Relaxed structures: YSi on CdZnTe2(110)

The contact is strained to fit the semiconductor's face, in one or more orientations, and the learned potential PET-MAD chose the terminations. DFT then relaxed each cell, with the semiconductor's middle held.

A periodic cell with two interfaces (Cd20Si24Te43Y32Zn18), relaxed in r2SCAN:
137
Lattice="4.4678 6.3763 0 -8.9355 6.3763 0 1.9442 -5.0646 45.7032" pbc="T T T"
Zn 0 0 1.117
Zn -4.468 6.376 1.117
Zn 0 6.376 1.117
Te -6.702 7.841 1.117
Te -2.234 7.841 1.117
Te 2.234 7.841 1.117
Cd -2.234 3.188 3.351
Cd 2.234 3.188 3.351
Te -4.468 4.912 3.351
Te 0 4.912 3.351
Cd -2.234 9.565 3.351
Te -4.468 11.288 3.351
Zn 0 0 5.585
Te -2.234 1.465 5.585
Zn -4.468 6.376 5.585
Zn 0 6.376 5.585
Te -6.702 7.841 5.585
Te -2.234 7.841 5.585
Te -4.462 11.239 7.708
Cd -2.197 3.219 7.805
Cd 2.155 3.2 7.816
Te -4.474 4.912 7.821
Te -0.016 5.022 7.893
Cd -2.205 9.485 7.873
Zn 0.009 -0.163 10.044
Zn -4.549 6.5 9.996
Te -2.142 1.493 10.067
Te 2.185 1.559 10.106
Zn 0.024 6.505 10.221
Te -2.303 7.915 10.231
Cd -3.026 10.573 11.336
Cd 3.024 4.044 11.436
Cd -2.248 3.71 11.87
Te -4.906 5.013 12.177
Te 0.433 4.852 12.312
Te -3.203 2.23 14.11
Te -2.127 6.538 14.162
Te 1.65 1.174 14.381
Te 3.979 4.286 14.407
Y -4.906 5.944 15.404
Y 1.591 5.919 15.426
Y -0.612 2.748 15.567
Y -2.744 9.056 15.634
Y 0.546 -0.404 16.75
Y 2.769 2.733 16.762
Y -3.928 2.761 16.921
Y -1.683 5.94 16.983
Si 0.502 4.386 17.734
Si -6.229 4.451 17.723
Si -1.758 1.168 17.773
Si -4.03 7.591 17.786
Si 0.534 1.963 18.431
Si 2.784 5.134 18.415
Si -3.969 5.171 18.446
Si -1.73 8.363 18.468
Y -1.753 3.586 19.562
Y -6.235 6.798 19.589
Y 0.477 6.776 19.574
Y -3.99 9.978 19.567
Y -0.697 0.441 20.66
Y -5.16 3.646 20.677
Y 1.549 3.639 20.665
Y -2.929 6.824 20.677
Si 1.471 -1.103 21.813
Si -2.996 2.086 21.812
Si 3.712 2.09 21.817
Si -0.756 5.264 21.816
Si -0.684 2.832 22.418
Si -5.165 6.034 22.441
Si 1.549 6.021 22.422
Si -2.924 9.219 22.44
Y 1.481 1.281 23.569
Y -2.995 4.467 23.563
Y 3.714 4.468 23.579
Y -0.753 7.661 23.56
Y -1.922 1.321 24.654
Y -6.391 4.515 24.691
Y 0.314 4.506 24.671
Y -4.145 7.696 24.685
Si 0.261 -0.243 25.797
Si 2.503 2.928 25.807
Si -4.233 2.966 25.811
Si -1.979 6.147 25.813
Si -1.918 3.691 26.42
Si 0.331 6.896 26.428
Si 2.588 0.52 26.5
Si 4.784 3.681 26.487
Y 0.242 2.142 27.459
Y -4.186 5.335 27.531
Y 2.485 5.322 27.456
Y -1.971 8.545 27.541
Y -0.817 5.306 28.536
Y 1.3 -0.963 28.639
Y -3.15 2.187 28.563
Y 3.62 2.107 28.796
Te -1.023 0.619 29.822
Te 1.325 3.735 29.83
Te -2.858 6.865 29.976
Cd -5.273 3.869 30.338
Cd 0.381 -2.445 31.068
Te 2.578 0.058 31.246
Te -0.372 2.867 33.148
Te -4.78 2.747 33.163
Zn 1.787 1.337 33.428
Te 4.128 2.844 33.589
Zn -2.481 1.653 33.94
Zn -2.546 8.02 33.971
Cd -0.284 4.339 35.508
Cd -4.813 4.487 35.463
Te 1.957 -0.101 35.668
Te -2.507 6.126 35.73
Cd -0.266 -1.772 35.762
Te -2.594 -0.189 35.755
Te -4.78 2.827 37.811
Zn -2.559 1.347 37.937
Zn 1.944 1.325 37.914
Te -0.299 2.778 37.873
Te 4.184 2.776 37.91
Zn -2.515 7.689 37.916
Cd -0.29 -1.876 40.118
Te -2.524 -0.153 40.118
Te 1.944 -0.153 40.118
Cd -4.757 4.5 40.118
Cd -0.29 4.5 40.118
Te -2.524 6.224 40.118
Zn -2.524 1.312 42.352
Zn 1.944 1.312 42.352
Te -4.757 2.776 42.352
Te -0.29 2.776 42.352
Te 4.178 2.776 42.352
Zn -2.523 7.688 42.352
Cd -0.29 -1.876 44.586
Te -2.524 -0.153 44.586
Te 1.944 -0.153 44.586
Cd -4.757 4.5 44.586
Cd -0.29 4.5 44.586
Te -2.524 6.224 44.586
